Relaxed point defects in CaTiO3 (R-3)

Each is one defect in a periodic cell, named by the atoms that it adds and removes. Nearby atoms may have rearranged, and its site needn't be the most stable one. Unless it was free, the lattice is the bulk crystal's, which may come from another functional.

O in place of one Ca atom (Ca11O37Ti12, charge -2), loosely relaxed in r2SCAN:
60
Lattice="-2.6423 -7.6275 5.003 -7.9268 1.5255 5.003 -7.9268 -1.5255 -5.003" pbc="T T T"
Ca -7.876 -4.228 -2.173
O -8.858 -6.25 -1.253
O -11.099 -4.635 -1.158
O -11.627 -1.793 -1.159
O -6.442 -1.953 -0.976
O -8.949 -2.768 -0.938
Ti -10.613 -3.068 -0.194
Ti -5.256 -3.142 -0.207
Ti -10.59 -6.111 0.192
Ti -2.639 -1.552 0.171
Ti -13.235 -1.496 0.17
Ti -7.915 -1.697 0.392
O -9.416 -7.289 0.953
O -12.253 -6.357 0.989
O -14.853 -1.831 0.976
O -2.129 0.018 0.962
O -6.863 -6.492 1.077
O -4.663 -4.571 1.115
O -12.177 -2.816 1.092
O -4.272 -1.891 1.107
O -12.674 0.027 1.069
O -7.224 -0.026 1.073
O -10.07 -4.552 1.15
O -6.866 -2.96 1.254
O -9.597 -1.855 1.254
Ca -7.962 -4.77 2.038
Ca -5.172 0.001 1.994
Ca -10.639 0.054 1.994
Ca -13.238 -4.609 2.072
Ca -13.012 -7.757 2.731
Ca -8.319 -7.885 2.839
Ca -10.566 -3.057 2.947
Ca -5.265 -3.071 2.945
O -10.736 -7.411 3.272
O -6.306 -1.201 3.745
O -16.359 -7.652 3.786
O -5.996 -7.7 3.782
O -3.614 -5.85 3.806
O -6.351 -4.828 3.816
O -8.486 -3.134 3.843
O -11.613 -1.253 3.831
O -9.058 -0.286 3.802
O -14.076 -5.906 3.857
O -8.815 -5.838 3.899
O -11.59 -4.836 3.918
O -13.773 -3.17 3.884
O -11.613 -7.755 4.419
Ti -5.301 -6.177 4.629
Ti -15.808 -6.048 4.643
Ti -7.908 -1.533 4.696
Ti -10.511 -6.115 4.789
Ti -13.157 -4.641 5.238
Ti -7.87 -4.589 5.183
O -7.325 -2.983 6.047
O -9.487 -1.307 6.049
O -6.786 -5.838 6.071
O -9.526 -4.916 6.094
O -12.051 -5.825 6.199
Ca -10.477 -3.076 7.047
Ca -10.515 -6.187 7.961

O in place of one Ca atom (Ca11O37Ti12, charge -4), loosely relaxed in r2SCAN:
60
Lattice="-2.6423 -7.6275 5.003 -7.9268 1.5255 5.003 -7.9268 -1.5255 -5.003" pbc="T T T"
O -8.041 -1.49 -3.033
Ca -7.797 -3.528 -2.256
O -11.165 -4.625 -1.09
O -11.626 -1.751 -1.096
O -9.065 -2.652 -0.753
O -6.462 -2.03 -0.808
Ti -5.271 -3.193 -0.111
Ti -10.68 -3.063 -0.075
Ti -2.691 -1.598 0.149
Ti -13.201 -1.444 0.116
Ti -10.679 -6.069 0.22
Ti -7.927 -1.568 0.577
O -14.781 -1.957 0.812
O -9.247 -6.892 0.937
O -2.645 -0.016 1.042
O -6.748 -6.507 1.07
O -12.809 0.054 1.117
O -12.21 -6.437 1.156
O -4.593 -4.616 1.157
O -10.157 -4.465 1.212
O -12.219 -2.787 1.157
O -4.314 -1.997 1.173
O -6.947 -3.04 1.312
O -9.645 -1.689 1.361
O -7.178 -0.001 1.358
Ca -8.04 -4.929 2.006
Ca -4.989 0.058 1.999
Ca -10.789 0.171 2.022
Ca -13.347 -4.707 2.127
Ca -8.991 -8.076 2.734
Ca -12.439 -8.21 2.819
Ca -5.324 -3.128 2.944
Ca -10.64 -3.018 2.974
O -16.668 -4.735 3.643
O -6.289 -1.24 3.65
O -16.348 -7.618 3.791
O -5.917 -7.647 3.753
O -6.401 -4.869 3.788
O -8.556 -3.15 3.799
O -9.078 -0.25 3.83
O -13.999 -5.968 3.908
O -8.889 -5.915 3.917
O -3.626 -5.798 3.907
O -11.54 -4.877 3.924
O -13.723 -3.183 3.893
O -11.641 -1.219 3.867
O -10.936 -7.696 4.259
Ti -15.748 -5.981 4.615
Ti -7.877 -1.535 4.619
Ti -5.391 -6.175 4.71
Ti -10.47 -6.082 4.923
Ti -7.918 -4.544 5.141
Ti -13.091 -4.656 5.227
O -7.294 -2.973 5.922
O -6.823 -5.69 6.072
O -9.473 -1.242 6.063
O -12.019 -5.875 6.217
O -9.513 -4.841 6.163
Ca -10.381 -2.972 7.119
Ca -10.523 -6.145 8.053

O in place of one Ca atom (Ca11O37Ti12, charge +1, atomic moments summing to 0.9 μB), loosely relaxed in r2SCAN:
60
Lattice="-2.6423 -7.6275 5.003 -7.9268 1.5255 5.003 -7.9268 -1.5255 -5.003" pbc="T T T"
O -8.112 -1.844 -3.488
Ca -7.956 -4.294 -2.087
O -11.74 -1.753 -1.186
O -8.833 -6.217 -1.126
O -11.138 -4.635 -1.148
O -9.118 -2.634 -1.114
O -6.561 -2.078 -1.087
Ti -5.448 -3.194 -0.153
Ti -10.627 -3.087 -0.206
Ti -2.825 -1.713 0.085
Ti -13.128 -1.474 0.076
Ti -10.482 -6.079 0.212
Ti -8.007 -1.543 0.26
O -15.351 -1.335 0.887
O -9.346 -7.206 1.08
O -12.121 -6.441 1.109
O -10.005 -4.452 1.123
O -12.303 -2.842 1.074
O -9.725 -1.698 1.081
O -4.35 -1.74 1.13
O -1.457 -0.18 1.06
O -12.756 -0.022 1.137
O -6.748 -6.603 1.231
O -4.726 -4.532 1.177
O -6.953 -2.89 1.186
O -7.356 -0.034 1.209
Ca -5.259 0.226 1.934
Ca -10.692 0.2 1.981
Ca -7.907 -4.795 2.071
Ca -13.241 -4.712 2.124
Ca -10.619 -2.965 2.882
Ca -8.349 -7.909 2.958
Ca -12.862 -7.822 2.958
Ca -5.311 -2.849 2.958
O -9.234 -0.457 3.722
O -16.372 -7.591 3.837
O -10.887 -7.623 3.937
O -3.513 -5.839 3.902
O -6.26 -4.698 3.864
O -13.835 -3.228 3.925
O -8.556 -3.235 3.867
O -11.743 -1.219 3.859
O -14.004 -5.986 3.986
O -8.721 -5.902 4.037
O -11.511 -4.8 3.964
O -6.462 -1.09 4.024
O -5.831 -7.638 4.165
Ti -15.762 -6.053 4.743
Ti -5.221 -5.909 4.698
Ti -8.151 -1.654 4.681
Ti -10.446 -6.092 4.87
Ti -13.102 -4.631 5.29
Ti -7.851 -4.572 5.302
O -9.6 -1.382 6.042
O -7.359 -2.874 6.095
O -11.951 -5.792 6.238
O -6.602 -5.744 6.17
O -9.366 -4.978 6.274
Ca -10.543 -3.174 7.096
Ca -10.572 -6.292 8.125

O in place of one Ca atom (Ca11O37Ti12, charge +3, atomic moments summing to 0.9 μB), loosely relaxed in r2SCAN:
60
Lattice="-2.6423 -7.6275 5.003 -7.9268 1.5255 5.003 -7.9268 -1.5255 -5.003" pbc="T T T"
O -8.041 -1.334 -3.54
Ca -8.079 -4.455 -2.047
O -11.035 -4.653 -1.202
O -11.649 -1.827 -1.233
O -8.995 -2.654 -1.12
O -6.474 -1.794 -1.017
O -8.898 -6.376 -0.852
Ti -5.484 -3.086 -0.166
Ti -10.5 -3.032 -0.213
Ti -10.619 -5.97 0.079
Ti -2.854 -1.673 0.063
Ti -12.93 -1.423 0.125
Ti -7.975 -1.463 0.244
O -14.829 -1.885 0.349
O -1.39 0.147 0.926
O -12.205 -6.301 1.028
O -9.991 -4.54 1.112
O -12.201 -2.849 1.052
O -9.678 -1.814 1.104
O -4.329 -1.708 1.146
O -12.564 0.055 1.12
O -9.961 -7.859 1.151
O -6.907 -6.526 1.164
O -4.79 -4.455 1.175
O -6.898 -2.766 1.215
O -7.498 0.024 1.31
Ca -10.441 0.147 1.943
Ca -5.322 0.21 1.889
Ca -13.277 -4.596 2.097
Ca -7.894 -4.635 2.072
Ca -12.926 -7.789 2.851
Ca -10.672 -2.988 2.88
Ca -8.007 -7.802 2.982
Ca -5.233 -2.87 2.963
O -16.233 -7.656 3.826
O -3.586 -5.759 3.817
O -9.205 -0.444 3.791
O -13.96 -5.925 3.9
O -6.314 -4.682 3.852
O -8.658 -3.277 3.914
O -13.908 -3.117 3.923
O -11.733 -1.191 3.86
O -8.813 -5.919 4.02
O -11.577 -4.708 4.043
O -11.132 -7.559 4.078
O -5.836 -7.644 4.102
O -6.493 -1.094 4.098
Ti -15.561 -6.126 4.687
Ti -5.244 -5.902 4.662
Ti -8.305 -1.736 4.785
Ti -10.514 -6.059 4.923
Ti -7.876 -4.64 5.298
Ti -13.129 -4.529 5.312
O -6.623 -5.815 6.121
O -7.452 -2.962 6.149
O -9.629 -1.351 6.103
O -11.991 -5.619 6.32
O -9.357 -5.055 6.322
Ca -10.607 -3.262 6.966
Ca -10.517 -6.238 8.284

O in place of one Ca atom (Ca11O37Ti12, charge -1, atomic moments summing to 0.9 μB), loosely relaxed in r2SCAN:
60
Lattice="-2.6423 -7.6275 5.003 -7.9268 1.5255 5.003 -7.9268 -1.5255 -5.003" pbc="T T T"
Ca -7.892 -4.205 -2.178
O -8.829 -6.241 -1.2
O -11.099 -4.662 -1.151
O -11.717 -1.872 -1.205
O -9.015 -2.671 -1.017
O -6.492 -1.938 -1.011
Ti -10.655 -3.086 -0.211
Ti -5.274 -3.131 -0.237
Ti -10.543 -6.127 0.221
Ti -2.659 -1.574 0.157
Ti -13.262 -1.512 0.154
Ti -7.945 -1.75 0.366
O -14.905 -1.8 0.936
O -2.071 -0.023 0.934
O -9.367 -7.285 1.009
O -12.648 0.002 1.038
O -7.331 -0.041 1.017
O -6.809 -6.509 1.115
O -12.184 -6.419 1.074
O -10.045 -4.533 1.148
O -4.662 -4.526 1.111
O -12.212 -2.844 1.072
O -4.327 -1.85 1.069
O -6.923 -2.982 1.223
O -9.646 -1.823 1.187
Ca -5.286 0.01 1.948
Ca -10.606 0.098 1.947
Ca -7.964 -4.809 2.075
Ca -13.187 -4.654 2.101
Ca -13.152 -7.895 2.727
Ca -8.172 -7.915 2.851
Ca -10.562 -2.989 2.931
Ca -5.258 -3.033 2.94
O -10.865 -7.401 3.198
O -6.376 -1.189 3.713
O -5.958 -7.672 3.776
O -16.34 -7.643 3.774
O -3.576 -5.846 3.841
O -11.674 -1.208 3.78
O -9.108 -0.348 3.772
O -14.016 -5.945 3.895
O -6.304 -4.8 3.86
O -13.781 -3.184 3.887
O -8.492 -3.179 3.868
O -8.77 -5.912 3.961
O -11.505 -4.79 3.951
O -11.635 -7.554 4.32
Ti -5.25 -6.184 4.655
Ti -15.765 -6.065 4.659
Ti -7.942 -1.545 4.698
Ti -10.415 -5.998 4.875
Ti -7.789 -4.567 5.202
Ti -13.127 -4.614 5.262
O -9.53 -1.344 6.034
O -6.759 -5.869 6.078
O -7.294 -2.98 6.073
O -11.993 -5.757 6.242
O -9.459 -4.933 6.161
Ca -10.484 -3.105 7.074
Ca -10.531 -6.216 8.058

O in place of one Ca atom (Ca11O37Ti12, charge -3, atomic moments summing to 0.8 μB), loosely relaxed in r2SCAN:
60
Lattice="-2.6423 -7.6275 5.003 -7.9268 1.5255 5.003 -7.9268 -1.5255 -5.003" pbc="T T T"
O -8.043 -1.505 -2.826
Ca -7.789 -3.783 -2.201
O -11.158 -4.634 -1.107
O -11.644 -1.756 -1.12
O -6.471 -2.058 -0.864
O -9.049 -2.703 -0.798
Ti -5.265 -3.19 -0.129
Ti -10.682 -3.061 -0.116
Ti -13.234 -1.453 0.138
Ti -10.668 -6.065 0.228
Ti -2.7 -1.592 0.168
Ti -7.947 -1.588 0.506
O -14.882 -1.808 0.825
O -9.321 -7.053 0.909
O -2.414 0.003 0.997
O -6.777 -6.493 1.058
O -12.257 -2.816 1.122
O -12.782 0.041 1.116
O -12.193 -6.428 1.153
O -4.603 -4.597 1.157
O -10.129 -4.482 1.194
O -4.324 -1.928 1.151
O -6.948 -2.998 1.302
O -9.67 -1.705 1.3
O -7.223 -0.004 1.307
Ca -8.012 -4.876 2.024
Ca -5.067 0.082 2
Ca -10.765 0.162 2.036
Ca -13.324 -4.715 2.128
Ca -8.774 -8.019 2.793
Ca -12.63 -8.029 2.858
Ca -5.319 -3.077 2.943
Ca -10.634 -3.022 2.955
O -16.62 -4.664 3.667
O -6.319 -1.207 3.692
O -6.024 -7.652 3.783
O -16.347 -7.602 3.788
O -6.387 -4.827 3.809
O -8.558 -3.146 3.832
O -9.112 -0.262 3.817
O -13.973 -6.004 3.916
O -8.861 -5.912 3.925
O -3.625 -5.82 3.893
O -11.531 -4.876 3.933
O -13.724 -3.201 3.894
O -11.649 -1.234 3.863
O -10.924 -7.709 4.159
Ti -15.746 -5.977 4.604
Ti -7.916 -1.518 4.642
Ti -5.376 -6.181 4.68
Ti -10.459 -6.104 4.908
Ti -13.086 -4.655 5.239
Ti -7.885 -4.534 5.171
O -7.3 -2.937 5.966
O -6.774 -5.712 6.091
O -9.491 -1.257 6.072
O -12.014 -5.872 6.219
O -9.481 -4.876 6.169
Ca -10.387 -3.015 7.122
Ca -10.523 -6.174 8.043

O in place of one Ca atom (Ca11O37Ti12, charge -5, atomic moments summing to 0.9 μB), loosely relaxed in r2SCAN:
60
Lattice="-2.6423 -7.6275 5.003 -7.9268 1.5255 5.003 -7.9268 -1.5255 -5.003" pbc="T T T"
O -8.113 -1.469 -3.055
Ca -7.841 -3.52 -2.291
O -11.167 -4.633 -1.125
O -11.631 -1.729 -1.077
O -6.474 -2.053 -0.838
O -9.067 -2.667 -0.742
Ti -5.26 -3.181 -0.121
Ti -10.692 -3.099 -0.072
Ti -2.692 -1.564 0.121
Ti -13.192 -1.453 0.118
Ti -10.68 -6.06 0.207
Ti -7.947 -1.579 0.571
O -14.797 -1.922 0.799
O -9.189 -6.858 0.936
O -6.706 -6.531 1.08
O -12.225 -6.408 1.147
O -12.818 0.039 1.136
O -2.746 -0.013 1.108
O -4.579 -4.616 1.16
O -10.119 -4.453 1.235
O -12.238 -2.83 1.152
O -4.354 -2.003 1.167
O -6.97 -3.043 1.307
O -7.164 0.002 1.337
O -9.65 -1.653 1.364
Ca -8.02 -4.962 2.013
Ca -4.982 0.055 2.004
Ca -10.798 0.203 2.025
Ca -13.376 -4.722 2.139
Ca -9.051 -8.088 2.708
Ca -12.497 -8.159 2.839
Ca -5.341 -3.13 2.936
Ca -10.63 -3.019 2.961
O -16.611 -4.717 3.611
O -6.279 -1.237 3.652
O -5.922 -7.66 3.769
O -16.344 -7.602 3.799
O -6.392 -4.878 3.797
O -8.549 -3.152 3.79
O -9.065 -0.237 3.817
O -13.969 -6 3.926
O -8.874 -5.934 3.926
O -3.592 -5.839 3.934
O -11.521 -4.879 3.924
O -13.722 -3.207 3.905
O -11.646 -1.234 3.854
O -10.946 -7.698 4.249
Ti -15.744 -5.974 4.615
Ti -7.89 -1.528 4.617
Ti -5.357 -6.19 4.753
Ti -10.455 -6.093 4.93
Ti -7.891 -4.545 5.14
Ti -13.065 -4.652 5.226
O -7.289 -2.957 5.914
O -9.466 -1.257 6.041
O -6.823 -5.651 6.122
O -11.993 -5.875 6.225
O -9.504 -4.837 6.156
Ca -10.37 -2.973 7.116
Ca -10.506 -6.155 8.047

O in place of one Ti atom (Ca12O37Ti11, charge +2, atomic moments summing to 1.6 μB), loosely relaxed in r2SCAN:
60
Lattice="-2.6423 -7.6275 5.003 -7.9268 1.5255 5.003 -7.9268 -1.5255 -5.003" pbc="T T T"
Ca -7.904 -1.626 -2.909
Ca -7.954 -4.669 -2.029
O -9.023 -2.827 -1.285
O -6.151 -1.855 -1.309
O -9.081 -6.45 -1.169
O -11.147 -4.67 -1.159
O -11.666 -1.796 -1.149
Ti -10.521 -3.115 -0.362
Ti -5.13 -3.097 -0.241
Ti -10.597 -6.128 0.244
Ti -13.145 -1.522 0.258
Ti -2.582 -1.538 0.274
O -7.939 -1.446 0.647
O -9.931 -4.524 1.043
O -9.543 -7.421 1.097
O -12.257 -6.361 1.121
O -7.021 -6.38 1.112
O -6.981 -2.392 1.13
O -4.27 -1.887 1.116
O -7.521 -0.088 1.107
O -2.05 0.037 1.102
O -4.961 -4.457 1.21
O -11.913 -2.664 1.176
O -14.762 -1.944 1.18
O -9.241 -1.747 1.163
O -12.679 0.074 1.162
Ca -13.18 -4.457 2.041
Ca -7.856 -4.474 1.973
Ca -5.317 -0.075 2.057
Ca -10.595 0.01 2.074
Ca -13.288 -7.628 2.9
Ca -7.975 -7.474 2.937
Ca -10.429 -3.119 2.923
Ca -5.281 -3.068 3.082
O -11.08 -7.49 3.636
O -9.018 -5.654 3.813
O -16.396 -7.721 3.889
O -5.867 -7.731 3.872
O -14.224 -5.782 3.899
O -3.704 -5.782 3.868
O -6.42 -4.894 3.86
O -11.662 -4.71 3.91
O -13.797 -3.111 3.928
O -8.387 -3.091 3.867
O -11.491 -1.349 3.888
O -6.253 -1.227 3.909
O -8.993 -0.262 3.919
Ti -5.316 -6.157 4.751
Ti -15.909 -6.13 4.754
Ti -10.618 -5.938 4.77
Ti -7.886 -1.537 4.801
Ti -13.336 -4.584 5.243
Ti -7.892 -4.607 5.214
O -6.882 -5.944 6.078
O -12.162 -5.807 6.122
O -7.355 -3.08 6.136
O -9.472 -1.327 6.133
O -9.583 -5.034 6.164
Ca -10.645 -3.095 7.019
Ca -10.594 -6.075 8.071

O in place of one Ti atom (Ca12O37Ti11, charge -2), loosely relaxed in r2SCAN:
60
Lattice="-2.6423 -7.6275 5.003 -7.9268 1.5255 5.003 -7.9268 -1.5255 -5.003" pbc="T T T"
Ca -7.941 -1.636 -2.573
O -9.046 -3.187 -1.249
O -6.036 -1.725 -1.236
O -9.182 -6.379 -1.122
O -11.542 -1.738 -1.071
O -11.435 -4.65 -1.005
Ti -10.535 -3.162 -0.281
Ti -5.211 -2.996 -0.324
Ti -10.703 -6.236 0.263
Ti -2.543 -1.553 0.258
Ti -13.08 -1.436 0.269
O -7.067 -6.328 1.024
O -7.886 -1.788 1.036
O -9.592 -7.481 1.128
O -12.386 -6.453 1.089
O -6.9 -2.894 1.085
O -14.732 -1.81 1.145
O -12.53 0.176 1.079
O -10.256 -4.657 1.18
O -4.879 -4.545 1.174
O -4.181 -1.956 1.169
O -2.081 0.016 1.166
O -11.897 -2.527 1.273
O -9.276 -2.256 1.274
Ca -8.121 -4.582 1.913
Ca -12.973 -4.432 1.965
Ca -10.47 -0.239 2.041
Ca -5.263 -0.116 2.027
Ca -2.823 -4.307 2.098
Ca -13.351 -7.512 2.925
Ca -7.876 -7.457 2.937
Ca -15.734 -3.329 2.886
Ca -5.554 -3.177 3.031
Ca -10.398 -3.24 3.235
O -6.492 -5.087 3.748
O -11.295 -7.573 3.775
O -14.365 -5.628 3.759
O -9.085 -5.615 3.787
O -13.726 -3.034 3.828
O -8.213 -3.033 3.796
O -5.831 -7.818 3.89
O -16.347 -7.668 3.858
O -3.759 -5.798 3.858
O -11.795 -4.788 3.918
O -6.119 -1.18 3.907
O -8.866 -0.186 3.865
O -11.37 -1.359 3.955
Ti -10.656 -6.231 4.759
Ti -5.379 -6.185 4.76
Ti -15.909 -6.065 4.751
Ti -7.777 -1.446 4.764
Ti -13.243 -4.556 5.21
Ti -7.99 -4.539 5.21
O -9.626 -4.402 6.014
O -7.115 -3.017 6.001
O -9.784 -7.066 6.117
O -12.257 -5.919 6.106
O -6.961 -5.915 6.062
O -9.34 -1.317 6.078
Ca -10.512 -5.935 7.886

O in place of one Ti atom (Ca12O37Ti11, charge -4), loosely relaxed in r2SCAN:
60
Lattice="-2.6423 -7.6275 5.003 -7.9268 1.5255 5.003 -7.9268 -1.5255 -5.003" pbc="T T T"
Ca -7.895 -1.569 -2.68
O -9.097 -3.121 -1.53
O -6.047 -1.702 -1.272
O -9.038 -6.329 -1.103
O -11.598 -1.827 -1.086
O -11.226 -4.699 -0.975
Ti -10.353 -3.096 -0.253
Ti -5.313 -2.943 -0.201
Ti -2.559 -1.559 0.248
Ti -13.129 -1.546 0.226
Ti -10.608 -6.151 0.263
O -8.815 -2.361 0.887
O -14.875 -1.737 1.036
O -9.518 -7.463 1.098
O -12.29 -6.45 1.098
O -6.969 -6.337 1.084
O -12.578 0.094 1.051
O -2.023 0.061 1.106
O -10.095 -4.612 1.204
O -4.598 -4.649 1.206
O -12.332 -2.827 1.197
O -6.45 -2.828 1.21
O -4.058 -1.918 1.258
O -10.126 -1.823 1.251
Ca -7.911 -4.342 1.887
Ca -5.319 -0.166 1.949
Ca -13.103 -4.644 2.099
Ca -2.647 -4.347 2.14
Ca -10.614 0.094 2.174
Ca -15.694 -3.207 2.816
Ca -13.347 -7.672 2.921
Ca -7.959 -7.4 2.915
Ca -10.529 -3.123 3.093
Ca -5.294 -3.109 3.075
O -11.267 -7.527 3.687
O -16.332 -7.643 3.782
O -14.264 -5.755 3.805
O -9.018 -5.63 3.831
O -6.398 -4.937 3.791
O -8.373 -3.023 3.806
O -6.198 -1.173 3.829
O -8.894 -0.132 3.818
O -5.924 -7.714 3.934
O -3.679 -5.813 3.867
O -11.733 -4.757 3.934
O -13.784 -3.049 3.952
O -11.385 -1.264 3.98
Ti -10.636 -6.249 4.75
Ti -15.842 -6.115 4.746
Ti -7.847 -1.426 4.692
Ti -5.314 -6.129 4.762
Ti -7.976 -4.534 5.2
Ti -13.161 -4.516 5.263
O -7.148 -2.986 5.98
O -9.354 -1.345 6.003
O -9.848 -7.204 6.078
O -12.163 -5.916 6.104
O -6.924 -5.896 6.072
O -9.539 -4.523 6.127
Ca -10.467 -5.96 7.848

O in place of one Ti atom (Ca12O37Ti11, charge +3, atomic moments summing to 0.8 μB), loosely relaxed in r2SCAN:
60
Lattice="-2.6423 -7.6275 5.003 -7.9268 1.5255 5.003 -7.9268 -1.5255 -5.003" pbc="T T T"
Ca -7.866 -1.589 -2.973
O -9.045 -2.835 -1.341
O -6.143 -1.84 -1.328
O -9.093 -6.43 -1.155
O -11.19 -4.626 -1.147
O -11.668 -1.798 -1.135
Ti -10.653 -3.129 -0.271
Ti -5.108 -3.099 -0.242
Ti -13.178 -1.485 0.249
Ti -10.596 -6.146 0.252
Ti -2.578 -1.532 0.285
O -7.932 -1.471 0.581
O -9.959 -4.509 1.043
O -9.52 -7.389 1.116
O -12.246 -6.382 1.136
O -7.017 -6.372 1.105
O -6.984 -2.432 1.072
O -4.276 -1.872 1.112
O -9.258 -1.794 1.067
O -7.544 -0.122 1.077
O -2.041 0.036 1.123
O -4.947 -4.453 1.205
O -11.91 -2.671 1.178
O -14.746 -1.933 1.187
O -12.681 0.082 1.173
Ca -13.155 -4.481 2.043
Ca -7.877 -4.488 1.972
Ca -5.337 -0.074 2.051
Ca -10.578 -0.007 2.074
Ca -13.312 -7.622 2.902
Ca -7.926 -7.443 2.963
Ca -15.813 -3.206 2.957
Ca -10.418 -3.133 2.96
Ca -5.332 -3.089 3.064
O -11.098 -7.492 3.643
O -9.046 -5.635 3.81
O -6.438 -4.934 3.849
O -16.407 -7.712 3.907
O -5.831 -7.742 3.882
O -14.237 -5.753 3.883
O -3.7 -5.756 3.878
O -11.668 -4.715 3.918
O -13.767 -3.098 3.916
O -8.369 -3.088 3.87
O -11.458 -1.356 3.905
O -6.248 -1.219 3.912
O -8.988 -0.277 3.928
Ti -5.315 -6.159 4.764
Ti -15.899 -6.105 4.763
Ti -10.62 -5.938 4.778
Ti -7.874 -1.537 4.804
Ti -13.322 -4.579 5.243
Ti -7.895 -4.614 5.223
O -6.88 -5.953 6.08
O -12.16 -5.805 6.129
O -7.337 -3.083 6.129
O -9.575 -5.045 6.173
O -9.441 -1.289 6.19
Ca -10.643 -3.081 7.025
Ca -10.614 -6.069 8.073

O in place of one Ti atom (Ca12O37Ti11, charge +1, atomic moments summing to 0.8 μB), loosely relaxed in r2SCAN:
60
Lattice="-2.6423 -7.6275 5.003 -7.9268 1.5255 5.003 -7.9268 -1.5255 -5.003" pbc="T T T"
Ca -7.866 -1.624 -2.783
O -9.035 -2.915 -1.279
O -6.106 -1.756 -1.267
O -9.1 -6.455 -1.174
O -11.668 -1.829 -1.173
O -11.193 -4.705 -1.142
Ti -10.533 -3.149 -0.368
Ti -5.184 -2.957 -0.351
Ti -13.13 -1.516 0.243
Ti -10.593 -6.159 0.254
Ti -2.574 -1.566 0.271
O -7.954 -1.474 0.681
O -9.532 -7.451 1.095
O -12.257 -6.388 1.141
O -7.031 -6.356 1.078
O -9.955 -4.547 1.055
O -4.256 -1.877 1.108
O -7.566 -0.086 1.132
O -2.025 0.022 1.112
O -12.592 0.092 1.074
O -4.985 -4.45 1.209
O -11.923 -2.66 1.177
O -7.012 -2.407 1.209
O -14.757 -1.92 1.165
O -9.278 -1.77 1.172
Ca -13.159 -4.459 2.039
Ca -7.884 -4.495 1.992
Ca -5.345 -0.101 2.031
Ca -10.56 0.024 2.071
Ca -13.343 -7.632 2.897
Ca -7.929 -7.502 2.921
Ca -10.443 -3.083 2.934
Ca -15.865 -3.185 2.955
Ca -5.304 -3.085 3.051
O -11.182 -7.451 3.686
O -9.022 -5.686 3.828
O -16.377 -7.724 3.851
O -5.825 -7.73 3.865
O -3.703 -5.79 3.88
O -14.236 -5.742 3.854
O -6.421 -4.916 3.867
O -11.66 -4.685 3.908
O -13.787 -3.067 3.894
O -8.398 -3.105 3.881
O -11.431 -1.304 3.885
O -6.239 -1.243 3.91
O -8.953 -0.262 3.923
Ti -15.879 -6.129 4.729
Ti -5.306 -6.176 4.774
Ti -10.64 -5.933 4.777
Ti -7.871 -1.538 4.801
Ti -7.897 -4.619 5.216
Ti -13.325 -4.501 5.239
O -6.892 -5.971 6.077
O -12.156 -5.756 6.129
O -7.325 -3.092 6.125
O -9.461 -1.36 6.129
O -9.574 -5.021 6.173
Ca -10.685 -3.09 7.016
Ca -10.581 -6.062 8.086

O in place of one Ti atom (Ca12O37Ti11, charge -1, atomic moments summing to 0.9 μB), loosely relaxed in r2SCAN:
60
Lattice="-2.6423 -7.6275 5.003 -7.9268 1.5255 5.003 -7.9268 -1.5255 -5.003" pbc="T T T"
Ca -7.93 -1.634 -2.591
O -9.044 -3.155 -1.241
O -6.04 -1.735 -1.236
O -9.177 -6.402 -1.118
O -11.566 -1.756 -1.092
O -11.409 -4.664 -1.044
Ti -10.558 -3.184 -0.318
Ti -5.173 -2.99 -0.34
Ti -10.677 -6.231 0.275
Ti -2.535 -1.559 0.27
Ti -13.089 -1.454 0.268
O -7.918 -1.739 0.746
O -7.056 -6.354 1.045
O -9.586 -7.474 1.141
O -12.365 -6.427 1.101
O -10.159 -4.617 1.136
O -6.945 -2.73 1.117
O -4.188 -1.952 1.15
O -12.547 0.155 1.086
O -4.941 -4.508 1.193
O -11.88 -2.564 1.249
O -9.206 -2.064 1.236
O -14.732 -1.838 1.155
O -2.068 0.015 1.166
Ca -8.045 -4.59 1.935
Ca -13.03 -4.428 1.992
Ca -5.241 -0.128 2.044
Ca -2.826 -4.393 2.074
Ca -10.497 -0.146 2.066
Ca -13.344 -7.526 2.929
Ca -15.767 -3.315 2.901
Ca -7.89 -7.468 2.954
Ca -10.404 -3.223 3.134
Ca -5.527 -3.171 3.057
O -11.278 -7.551 3.796
O -14.348 -5.641 3.777
O -9.084 -5.63 3.796
O -6.488 -5.074 3.771
O -8.248 -3.046 3.799
O -5.828 -7.811 3.897
O -16.343 -7.683 3.868
O -3.747 -5.803 3.878
O -11.774 -4.752 3.927
O -13.752 -3.036 3.855
O -11.366 -1.366 3.935
O -6.144 -1.192 3.906
O -8.88 -0.197 3.887
Ti -10.668 -6.188 4.753
Ti -5.364 -6.19 4.772
Ti -15.901 -6.08 4.758
Ti -7.794 -1.465 4.774
Ti -7.979 -4.563 5.215
Ti -13.262 -4.54 5.214
O -7.159 -3.035 6.015
O -9.851 -7.183 6.144
O -12.238 -5.872 6.116
O -6.953 -5.93 6.07
O -9.614 -4.568 6.075
O -9.363 -1.346 6.09
Ca -10.509 -5.96 7.94
